Relaxed structures: F-43m AlSb(100) on I-4 InPS4(100)

8 cells of AlSb(100) on 3 of InPS4(100), with [011] along [001]; the film is strained by +3.9% and −3.0% in the plane and −0.4% along its normal. The learned potential PET-MAD placed the film on the substrate, for up to three pairs of terminations. DFT then relaxed up to 6 Å on each side of the interface, with the rest of the substrate held and the rest of the film rigid, and the same atoms of each slab alone.

The interface (64 Al, 21 In, 21 P, 84 S and 64 Sb atoms), relaxed in r2SCAN+rVV10:
254
Lattice="0 9.0581 0 -16.9118 0 0 0 0 60.48" pbc="T T F"
S -13.118 7.943 7.659
S -7.481 7.943 7.659
S -1.844 7.943 7.659
S -15.571 5.667 7.813
S -9.934 5.667 7.813
S -4.297 5.667 7.813
P -14.326 6.724 8.815
P -8.688 6.724 8.815
P -3.051 6.724 8.815
In -11.73 8.206 9.661
In -6.093 8.206 9.661
In -0.456 8.206 9.661
S -12.838 5.721 9.972
S -7.201 5.721 9.972
S -1.564 5.721 9.972
S -15.096 7.907 10.37
S -9.459 7.907 10.37
S -3.822 7.907 10.37
S -15.843 3.353 10.473
S -10.206 3.353 10.473
S -4.569 3.353 10.473
S -12.679 1.205 10.733
S -7.042 1.205 10.733
S -1.405 1.205 10.733
P -11.285 2.244 11.814
P -5.648 2.244 11.814
P -0.011 2.244 11.814
In -14.094 4.534 11.816
In -8.457 4.534 11.816
In -2.82 4.534 11.816
S -15.581 1.145 12.889
S -9.944 1.145 12.889
S -4.306 1.145 12.889
S -12.365 3.345 13.169
S -6.728 3.345 13.169
S -1.091 3.345 13.169
S -13.002 7.874 13.29
S -7.365 7.874 13.29
S -1.728 7.874 13.29
S -15.442 5.713 13.548
S -9.804 5.713 13.548
S -4.167 5.713 13.548
In -11.275 0 14.639
In -5.637 0 14.639
In 0 0 14.639
P -14.093 6.794 14.639
P -8.456 6.794 14.639
P -2.819 6.794 14.639
S -12.745 5.713 15.73
S -7.107 5.713 15.73
S -1.47 5.713 15.73
S -15.184 7.874 15.988
S -9.547 7.874 15.988
S -3.909 7.874 15.988
S -15.821 3.345 16.109
S -10.184 3.345 16.109
S -4.546 3.345 16.109
S -12.623 1.184 16.367
S -6.986 1.184 16.367
S -1.349 1.184 16.367
P -11.275 2.265 17.458
P -5.637 2.265 17.458
P 0 2.265 17.458
In -14.093 4.529 17.458
In -8.456 4.529 17.458
In -2.819 4.529 17.458
S -15.563 1.184 18.548
S -9.926 1.184 18.548
S -4.289 1.184 18.548
S -12.365 3.345 18.806
S -6.728 3.345 18.806
S -1.091 3.345 18.806
S -13.002 7.874 18.928
S -7.365 7.874 18.928
S -1.728 7.874 18.928
S -15.442 5.713 19.186
S -9.804 5.713 19.186
S -4.167 5.713 19.186
In -11.275 0 20.276
In -5.637 0 20.276
In 0 0 20.276
P -14.093 6.794 20.276
P -8.456 6.794 20.276
P -2.819 6.794 20.276
S -12.745 5.713 21.367
S -7.107 5.713 21.367
S -1.47 5.713 21.367
S -15.195 7.86 21.627
S -9.507 7.933 21.612
S -3.922 7.866 21.638
S -10.277 3.251 21.677
S -15.873 3.47 21.707
S -1.371 1.252 21.934
S -6.923 1.297 22.003
S -4.504 3.486 21.969
S -12.654 1.035 22.053
In -8.508 4.431 22.931
P -16.878 2.264 23.034
P -11.298 2.16 23.089
In -14.089 4.486 23.11
P -5.615 2.312 23.235
In -2.712 4.635 23.272
S -15.465 1.124 23.922
S -9.892 1.09 24.15
S -4.405 1.223 24.43
S -12.352 3.246 24.449
S -1.027 3.259 24.498
S -6.864 3.411 24.489
S -7.168 7.757 24.484
S -9.849 5.778 24.612
S -13.332 7.832 24.582
S -1.356 8.187 24.849
In -10.96 8.054 24.925
S -15.394 5.396 25.035
S -3.801 5.966 25.117
P -8.177 6.515 25.823
P -14.094 6.586 26.079
In -6.049 0.124 26.203
In -16.468 0.347 26.161
P -2.366 7.019 26.159
S -9.415 8.006 26.927
S -12.584 5.568 27.049
S -1.012 5.847 27.173
S -3.469 8.298 27.424
S -15.093 7.639 27.461
Sb -15.679 2.452 27.743
Sb -6.74 2.258 27.883
S -6.645 7.262 28.137
Sb -9.998 4.588 28.618
Sb -3.69 4.445 28.655
Al -8.728 6.826 28.856
Al -4.601 6.846 28.876
Al -12.403 5.737 29.361
Al -1.488 5.749 29.46
Al -14.173 1.372 29.767
Al -16.814 1.449 29.938
Al -8.282 1.395 29.866
Al -5.337 1.464 29.994
Sb -13.159 8.084 30.696
Sb -0.614 8.062 30.771
Sb -13.288 3.671 30.876
Sb -0.539 3.767 31.037
Sb -9.023 8.237 31.042
Sb -9.111 3.578 31.082
Sb -4.68 8.243 31.104
Sb -4.707 3.71 31.17
Al -15.327 8.204 32.365
Al -11.229 8.279 32.529
Al -11.273 3.696 32.593
Al -15.319 3.768 32.587
Al -6.934 3.815 32.564
Al -6.871 8.247 32.576
Al -2.521 8.282 32.593
Al -2.565 3.727 32.673
Sb -15.342 1.473 34.041
Sb -11.114 1.473 34.041
Sb -6.886 1.473 34.041
Sb -2.658 1.473 34.041
Sb -15.342 6.002 34.041
Sb -11.114 6.002 34.041
Sb -6.886 6.002 34.041
Sb -2.658 6.002 34.041
Al -13.228 1.472 35.639
Al -9 1.472 35.639
Al -4.772 1.472 35.639
Al -0.544 1.472 35.639
Al -13.228 6.002 35.639
Al -9 6.002 35.639
Al -4.772 6.002 35.639
Al -0.544 6.002 35.639
Sb -13.228 3.737 37.113
Sb -9 3.737 37.113
Sb -4.772 3.737 37.113
Sb -0.545 3.737 37.113
Sb -13.228 8.266 37.113
Sb -9 8.266 37.113
Sb -4.772 8.266 37.113
Sb -0.545 8.266 37.113
Al -15.342 3.737 38.71
Al -11.114 3.737 38.71
Al -6.886 3.737 38.71
Al -2.658 3.737 38.71
Al -15.342 8.266 38.71
Al -11.114 8.266 38.71
Al -6.886 8.266 38.71
Al -2.658 8.266 38.71
Sb -15.342 1.473 40.184
Sb -11.114 1.473 40.184
Sb -6.886 1.473 40.184
Sb -2.658 1.473 40.184
Sb -15.342 6.002 40.184
Sb -11.114 6.002 40.184
Sb -6.886 6.002 40.184
Sb -2.658 6.002 40.184
Al -13.228 1.472 41.782
Al -9 1.472 41.782
Al -4.772 1.472 41.782
Al -0.544 1.472 41.782
Al -13.228 6.002 41.782
Al -9 6.002 41.782
Al -4.772 6.002 41.782
Al -0.544 6.002 41.782
Sb -13.228 3.737 43.255
Sb -9 3.737 43.255
Sb -4.772 3.737 43.255
Sb -0.545 3.737 43.255
Sb -13.228 8.266 43.255
Sb -9 8.266 43.255
Sb -4.772 8.266 43.255
Sb -0.545 8.266 43.255
Al -15.342 3.737 44.853
Al -11.114 3.737 44.853
Al -6.886 3.737 44.853
Al -2.658 3.737 44.853
Al -15.342 8.266 44.853
Al -11.114 8.266 44.853
Al -6.886 8.266 44.853
Al -2.658 8.266 44.853
Sb -15.342 1.473 46.326
Sb -11.114 1.473 46.326
Sb -6.886 1.473 46.326
Sb -2.658 1.473 46.326
Sb -15.342 6.002 46.326
Sb -11.114 6.002 46.326
Sb -6.886 6.002 46.326
Sb -2.658 6.002 46.326
Al -13.253 1.481 47.924
Al -8.978 1.478 47.916
Al -4.797 1.481 47.924
Al -0.522 1.478 47.916
Al -13.206 6.007 47.916
Al -9.025 6.01 47.924
Al -4.75 6.007 47.916
Al -0.57 6.01 47.924
Sb -13.223 3.746 49.406
Sb -8.991 3.739 49.399
Sb -4.767 3.746 49.406
Sb -0.535 3.739 49.399
Sb -13.219 8.268 49.399
Sb -8.995 8.275 49.406
Sb -4.763 8.268 49.399
Sb -0.539 8.275 49.406
Al -11.104 3.061 50.833
Al -2.648 3.061 50.833
Al -15.339 4.423 50.835
Al -6.883 4.423 50.835
Al -15.332 7.59 50.833
Al -6.876 7.59 50.833
Al -11.111 8.953 50.835
Al -2.655 8.953 50.835
Sb -11.219 1.478 52.82
Sb -2.763 1.478 52.82
Sb -15.447 6.007 52.82
Sb -6.991 6.007 52.82

The strained slab of F-43m AlSb(100) alone (64 Al and 64 Sb atoms), relaxed in r2SCAN+rVV10:
128
Lattice="0 9.0581 0 -16.9118 0 0 0 0 38.4" pbc="T T F"
Sb -15.325 1.351 6.547
Sb -10.638 5.965 6.689
Sb -6.62 0.542 6.887
Sb -3.941 5.322 7.657
Al -6.131 7.06 8.072
Al -8.597 6.056 8.379
Al -16.83 1.467 8.561
Al -13.848 1.486 8.617
Al -12.292 6.024 8.616
Al -8.27 1.239 8.839
Al -5.205 1.404 8.883
Al -1.684 5.944 9.006
Sb -8.888 3.675 9.839
Sb -13.142 3.758 9.911
Sb -4.654 3.757 9.946
Sb -13.218 8.249 9.909
Sb -0.636 8.262 9.904
Sb -0.502 3.717 9.955
Sb -9.098 8.14 10.091
Sb -4.84 8.266 10.189
Al -11.012 3.69 11.526
Al -6.872 3.756 11.545
Al -15.361 8.221 11.521
Al -2.571 3.699 11.607
Al -15.259 3.764 11.558
Al -11.203 8.278 11.639
Al -2.653 8.257 11.636
Al -7 8.286 11.677
Sb -15.339 1.466 13.065
Sb -11.111 1.466 13.065
Sb -6.883 1.466 13.065
Sb -2.655 1.466 13.065
Sb -15.339 5.995 13.065
Sb -11.111 5.995 13.065
Sb -6.883 5.995 13.065
Sb -2.655 5.995 13.065
Al -13.225 1.466 14.662
Al -8.997 1.466 14.662
Al -4.769 1.466 14.662
Al -0.541 1.466 14.662
Al -13.225 5.995 14.662
Al -8.997 5.995 14.662
Al -4.769 5.995 14.662
Al -0.541 5.995 14.662
Sb -13.225 3.73 16.136
Sb -8.997 3.73 16.136
Sb -4.769 3.73 16.136
Sb -0.541 3.73 16.136
Sb -13.225 8.259 16.136
Sb -8.997 8.259 16.136
Sb -4.769 8.259 16.136
Sb -0.541 8.259 16.136
Al -15.339 3.73 17.733
Al -11.111 3.73 17.733
Al -6.883 3.73 17.733
Al -2.655 3.73 17.733
Al -15.339 8.259 17.733
Al -11.111 8.259 17.733
Al -6.883 8.259 17.733
Al -2.655 8.259 17.733
Sb -15.339 1.466 19.207
Sb -11.111 1.466 19.207
Sb -6.883 1.466 19.207
Sb -2.655 1.466 19.207
Sb -15.339 5.995 19.207
Sb -11.111 5.995 19.207
Sb -6.883 5.995 19.207
Sb -2.655 5.995 19.207
Al -13.225 1.466 20.805
Al -8.997 1.466 20.805
Al -4.769 1.466 20.805
Al -0.541 1.466 20.805
Al -13.225 5.995 20.805
Al -8.997 5.995 20.805
Al -4.769 5.995 20.805
Al -0.541 5.995 20.805
Sb -13.225 3.73 22.278
Sb -8.997 3.73 22.278
Sb -4.769 3.73 22.278
Sb -0.541 3.73 22.278
Sb -13.225 8.259 22.278
Sb -8.997 8.259 22.278
Sb -4.769 8.259 22.278
Sb -0.541 8.259 22.278
Al -15.339 3.73 23.876
Al -11.111 3.73 23.876
Al -6.883 3.73 23.876
Al -2.655 3.73 23.876
Al -15.339 8.259 23.876
Al -11.111 8.259 23.876
Al -6.883 8.259 23.876
Al -2.655 8.259 23.876
Sb -15.339 1.466 25.349
Sb -11.111 1.466 25.349
Sb -6.883 1.466 25.349
Sb -2.655 1.466 25.349
Sb -15.339 5.995 25.349
Sb -11.111 5.995 25.349
Sb -6.883 5.995 25.349
Sb -2.655 5.995 25.349
Al -13.25 1.474 26.947
Al -8.975 1.471 26.939
Al -4.794 1.474 26.947
Al -0.519 1.471 26.939
Al -13.203 6 26.939
Al -9.022 6.003 26.947
Al -4.747 6 26.939
Al -0.566 6.003 26.947
Sb -13.219 3.739 28.429
Sb -8.988 3.732 28.422
Sb -4.763 3.739 28.429
Sb -0.532 3.732 28.422
Sb -13.216 8.261 28.422
Sb -8.991 8.268 28.429
Sb -4.76 8.261 28.422
Sb -0.535 8.268 28.429
Al -11.1 3.054 29.856
Al -2.644 3.054 29.856
Al -15.336 4.417 29.858
Al -6.88 4.417 29.858
Al -15.328 7.583 29.856
Al -6.872 7.583 29.856
Al -11.108 8.946 29.858
Al -2.652 8.946 29.858
Sb -11.216 1.472 31.843
Sb -2.76 1.472 31.843
Sb -15.444 6 31.843
Sb -6.988 6 31.843

The interface (64 Al, 21 In, 21 P, 84 S and 64 Sb atoms), relaxed in r2SCAN+rVV10:
254
Lattice="0 9.0581 0 -16.9118 0 0 0 0 57.6" pbc="T T F"
S -13.118 7.943 7.123
S -7.481 7.943 7.123
S -1.844 7.943 7.123
S -15.571 5.667 7.277
S -9.934 5.667 7.277
S -4.297 5.667 7.277
P -14.326 6.724 8.28
P -8.688 6.724 8.28
P -3.051 6.724 8.28
In -11.73 8.206 9.125
In -6.093 8.206 9.125
In -0.456 8.206 9.125
S -12.838 5.721 9.436
S -7.201 5.721 9.436
S -1.564 5.721 9.436
S -15.096 7.907 9.835
S -9.459 7.907 9.835
S -3.822 7.907 9.835
S -15.843 3.353 9.938
S -10.206 3.353 9.938
S -4.569 3.353 9.938
S -12.679 1.205 10.197
S -7.042 1.205 10.197
S -1.405 1.205 10.197
P -11.285 2.244 11.278
P -5.648 2.244 11.278
P -0.011 2.244 11.278
In -14.094 4.534 11.281
In -8.457 4.534 11.281
In -2.82 4.534 11.281
S -15.581 1.145 12.353
S -9.944 1.145 12.353
S -4.306 1.145 12.353
S -12.365 3.345 12.634
S -6.728 3.345 12.634
S -1.091 3.345 12.634
S -13.002 7.874 12.755
S -7.365 7.874 12.755
S -1.728 7.874 12.755
S -15.442 5.713 13.013
S -9.804 5.713 13.013
S -4.167 5.713 13.013
In -11.275 0 14.104
In -5.637 0 14.104
In 0 0 14.104
P -14.093 6.794 14.104
P -8.456 6.794 14.104
P -2.819 6.794 14.104
S -12.745 5.713 15.194
S -7.107 5.713 15.194
S -1.47 5.713 15.194
S -15.184 7.874 15.452
S -9.547 7.874 15.452
S -3.909 7.874 15.452
S -15.821 3.345 15.574
S -10.184 3.345 15.574
S -4.546 3.345 15.574
S -12.623 1.184 15.832
S -6.986 1.184 15.832
S -1.349 1.184 15.832
P -11.275 2.265 16.922
P -5.637 2.265 16.922
P 0 2.265 16.922
In -14.093 4.529 16.922
In -8.456 4.529 16.922
In -2.819 4.529 16.922
S -15.563 1.184 18.013
S -9.926 1.184 18.013
S -4.289 1.184 18.013
S -12.365 3.345 18.271
S -6.728 3.345 18.271
S -1.091 3.345 18.271
S -13.002 7.874 18.392
S -7.365 7.874 18.392
S -1.728 7.874 18.392
S -15.442 5.713 18.65
S -9.804 5.713 18.65
S -4.167 5.713 18.65
In -11.275 0 19.741
In -5.637 0 19.741
In 0 0 19.741
P -14.093 6.794 19.741
P -8.456 6.794 19.741
P -2.819 6.794 19.741
S -12.745 5.713 20.832
S -7.107 5.713 20.832
S -1.47 5.713 20.832
S -15.156 7.919 21.095
S -9.562 7.874 21.085
S -3.897 7.893 21.084
S -4.535 3.42 21.206
S -15.863 3.498 21.233
S -6.962 1.207 21.442
S -1.342 1.173 21.485
S -10.233 3.428 21.549
S -12.52 1.112 21.625
P -5.525 2.204 22.536
P -0.057 2.354 22.54
In -14.015 4.479 22.583
In -2.924 4.66 22.645
In -8.337 4.562 22.683
P -11.242 2.178 22.841
S -4.309 1.1 23.665
S -15.559 1.37 23.679
S -1.611 7.288 23.812
S -6.614 3.285 23.937
S -1.152 3.393 23.92
S -9.887 1.156 23.976
S -8.497 6.707 23.987
S -12.54 3.17 24.108
S -4.397 6.071 24.203
S -12.144 7.178 24.431
In -16.401 8.259 24.433
S -15.199 5.839 24.464
P -2.841 6.7 25.393
In -6.216 0.769 25.648
P -13.688 6.733 25.62
P -8.666 5.907 25.834
In -11.061 0.017 26
S -10.214 4.612 26.037
S -3.086 8.521 26.346
S -2.371 4.947 26.372
S -14.757 8.421 26.368
S -7.057 4.895 26.574
S -8.91 7.655 27.031
S -13.39 5.447 27.204
Al -13.06 0.336 27.769
Al -8.843 4.006 27.789
Al -0.877 4.83 28.144
Al -4.423 8.579 28.241
Sb -4.767 2.128 28.614
Sb -0.56 2.227 28.562
Sb -9.017 1.643 28.789
Sb -13.279 2.627 28.894
Sb -4.767 6.145 28.937
Sb -0.539 7.277 28.851
Sb -8.959 6.291 29.25
Sb -13.27 7.082 29.152
Al -6.844 2.036 30.319
Al -2.629 2.216 30.3
Al -11.119 2.155 30.355
Al -15.472 2.288 30.358
Al -2.638 6.744 30.491
Al -6.681 6.676 30.627
Al -15.564 6.789 30.588
Al -11.135 6.698 30.658
Sb -6.924 4.307 31.927
Sb -2.663 4.431 31.932
Sb -2.668 9.046 31.931
Sb -15.345 0.047 31.95
Sb -11.115 4.363 31.963
Sb -15.361 4.479 31.953
Sb -11.138 9.026 31.97
Sb -6.89 8.968 31.979
Al -13.241 4.451 33.547
Al -9.013 4.451 33.547
Al -4.785 4.451 33.547
Al -0.557 4.451 33.547
Al -13.241 8.98 33.547
Al -9.013 8.98 33.547
Al -4.785 8.98 33.547
Al -0.557 8.98 33.547
Sb -13.241 2.187 35.02
Sb -9.013 2.187 35.02
Sb -4.785 2.187 35.02
Sb -0.557 2.187 35.02
Sb -13.241 6.716 35.02
Sb -9.013 6.716 35.02
Sb -4.785 6.716 35.02
Sb -0.557 6.716 35.02
Al -15.355 2.187 36.618
Al -11.127 2.187 36.618
Al -6.899 2.187 36.618
Al -2.671 2.187 36.618
Al -15.355 6.716 36.618
Al -11.127 6.716 36.618
Al -6.899 6.716 36.618
Al -2.671 6.716 36.618
Sb -15.355 4.452 38.091
Sb -11.127 4.452 38.091
Sb -6.899 4.452 38.091
Sb -2.671 4.452 38.091
Sb -15.355 8.981 38.091
Sb -11.127 8.981 38.091
Sb -6.899 8.981 38.091
Sb -2.671 8.981 38.091
Al -13.241 4.451 39.689
Al -9.013 4.451 39.689
Al -4.785 4.451 39.689
Al -0.557 4.451 39.689
Al -13.241 8.98 39.689
Al -9.013 8.98 39.689
Al -4.785 8.98 39.689
Al -0.557 8.98 39.689
Sb -13.241 2.187 41.162
Sb -9.013 2.187 41.162
Sb -4.785 2.187 41.162
Sb -0.557 2.187 41.162
Sb -13.241 6.716 41.162
Sb -9.013 6.716 41.162
Sb -4.785 6.716 41.162
Sb -0.557 6.716 41.162
Al -15.355 2.187 42.76
Al -11.127 2.187 42.76
Al -6.899 2.187 42.76
Al -2.671 2.187 42.76
Al -15.355 6.716 42.76
Al -11.127 6.716 42.76
Al -6.899 6.716 42.76
Al -2.671 6.716 42.76
Sb -15.355 4.452 44.234
Sb -11.127 4.452 44.234
Sb -6.899 4.452 44.234
Sb -2.671 4.452 44.234
Sb -15.355 8.981 44.234
Sb -11.127 8.981 44.234
Sb -6.899 8.981 44.234
Sb -2.671 8.981 44.234
Al -13.241 4.451 45.831
Al -9.013 4.451 45.831
Al -4.785 4.451 45.831
Al -0.557 4.451 45.831
Al -13.241 8.98 45.831
Al -9.013 8.98 45.831
Al -4.785 8.98 45.831
Al -0.557 8.98 45.831
Sb -9.004 2.144 47.302
Sb -0.548 2.144 47.302
Sb -13.237 2.232 47.3
Sb -4.781 2.232 47.3
Sb -13.232 6.673 47.302
Sb -4.776 6.673 47.302
Sb -9.009 6.761 47.3
Sb -0.553 6.761 47.3
Al -11.123 2.189 48.949
Al -2.667 2.189 48.949
Al -15.351 6.718 48.949
Al -6.895 6.718 48.949
Al -15.347 2.192 48.954
Al -6.891 2.192 48.954
Al -11.12 6.721 48.954
Al -2.664 6.721 48.954
Al -13.241 4.465 49.711
Al -4.785 4.465 49.711
Al -9.013 8.994 49.711
Al -0.557 8.994 49.711
Sb -15.676 4.458 50.479
Sb -10.803 4.455 50.476
Sb -7.22 4.458 50.479
Sb -2.348 4.455 50.476
Sb -15.031 8.984 50.476
Sb -11.448 8.987 50.479
Sb -6.575 8.984 50.476
Sb -2.992 8.987 50.479

The strained slab of F-43m AlSb(100) alone (64 Al and 64 Sb atoms), relaxed in r2SCAN+rVV10:
128
Lattice="0 9.0581 0 -16.9118 0 0 0 0 35.84" pbc="T T F"
Sb -9.015 1.976 7.038
Sb -0.558 1.977 7.035
Sb -13.244 2.383 7.037
Sb -4.786 2.382 7.038
Sb -13.245 6.505 7.036
Sb -4.786 6.505 7.037
Sb -9.016 6.911 7.039
Sb -0.559 6.911 7.036
Al -9.007 4.443 7.718
Al -0.552 4.444 7.72
Al -13.238 8.973 7.716
Al -4.78 8.973 7.719
Al -15.358 2.177 8.695
Al -11.13 2.181 8.695
Al -6.901 2.178 8.695
Al -2.671 2.181 8.694
Al -15.357 6.71 8.695
Al -11.131 6.707 8.695
Al -6.9 6.71 8.695
Al -2.672 6.707 8.695
Sb -15.374 4.444 10.227
Sb -11.115 4.444 10.229
Sb -6.918 4.444 10.227
Sb -2.659 4.444 10.229
Sb -15.343 8.972 10.23
Sb -11.146 8.973 10.227
Sb -6.887 8.973 10.229
Sb -2.69 8.973 10.228
Al -13.244 4.442 11.832
Al -9.016 4.442 11.832
Al -4.788 4.442 11.832
Al -0.56 4.442 11.832
Al -13.244 8.971 11.832
Al -9.016 8.971 11.832
Al -4.788 8.971 11.832
Al -0.56 8.971 11.832
Sb -13.245 2.177 13.306
Sb -9.017 2.177 13.306
Sb -4.789 2.177 13.306
Sb -0.561 2.177 13.306
Sb -13.245 6.706 13.306
Sb -9.017 6.706 13.306
Sb -4.789 6.706 13.306
Sb -0.561 6.706 13.306
Al -15.358 2.177 14.903
Al -11.13 2.177 14.903
Al -6.902 2.177 14.903
Al -2.675 2.177 14.903
Al -15.358 6.706 14.903
Al -11.13 6.706 14.903
Al -6.902 6.706 14.903
Al -2.675 6.706 14.903
Sb -15.359 4.442 16.377
Sb -11.131 4.442 16.377
Sb -6.903 4.442 16.377
Sb -2.675 4.442 16.377
Sb -15.359 8.971 16.377
Sb -11.131 8.971 16.377
Sb -6.903 8.971 16.377
Sb -2.675 8.971 16.377
Al -13.244 4.442 17.974
Al -9.016 4.442 17.974
Al -4.788 4.442 17.974
Al -0.56 4.442 17.974
Al -13.244 8.971 17.974
Al -9.016 8.971 17.974
Al -4.788 8.971 17.974
Al -0.56 8.971 17.974
Sb -13.245 2.177 19.448
Sb -9.017 2.177 19.448
Sb -4.789 2.177 19.448
Sb -0.561 2.177 19.448
Sb -13.245 6.706 19.448
Sb -9.017 6.706 19.448
Sb -4.789 6.706 19.448
Sb -0.561 6.706 19.448
Al -15.358 2.177 21.046
Al -11.13 2.177 21.046
Al -6.902 2.177 21.046
Al -2.675 2.177 21.046
Al -15.358 6.706 21.046
Al -11.13 6.706 21.046
Al -6.902 6.706 21.046
Al -2.675 6.706 21.046
Sb -15.359 4.442 22.519
Sb -11.131 4.442 22.519
Sb -6.903 4.442 22.519
Sb -2.675 4.442 22.519
Sb -15.359 8.971 22.519
Sb -11.131 8.971 22.519
Sb -6.903 8.971 22.519
Sb -2.675 8.971 22.519
Al -13.244 4.442 24.117
Al -9.016 4.442 24.117
Al -4.788 4.442 24.117
Al -0.56 4.442 24.117
Al -13.244 8.971 24.117
Al -9.016 8.971 24.117
Al -4.788 8.971 24.117
Al -0.56 8.971 24.117
Sb -9.008 2.134 25.588
Sb -0.552 2.134 25.588
Sb -13.241 2.222 25.586
Sb -4.785 2.222 25.586
Sb -13.236 6.663 25.588
Sb -4.78 6.663 25.588
Sb -9.013 6.751 25.586
Sb -0.557 6.751 25.586
Al -15.351 2.183 27.239
Al -11.127 2.18 27.234
Al -6.895 2.183 27.239
Al -2.671 2.18 27.234
Al -15.355 6.709 27.234
Al -11.123 6.712 27.239
Al -6.899 6.709 27.234
Al -2.667 6.712 27.239
Al -13.245 4.455 27.997
Al -4.789 4.455 27.997
Al -9.017 8.985 27.997
Al -0.561 8.985 27.997
Sb -15.68 4.448 28.764
Sb -10.807 4.445 28.762
Sb -7.224 4.448 28.764
Sb -2.351 4.445 28.762
Sb -15.035 8.974 28.762
Sb -11.452 8.977 28.764
Sb -6.579 8.974 28.762
Sb -2.996 8.977 28.764
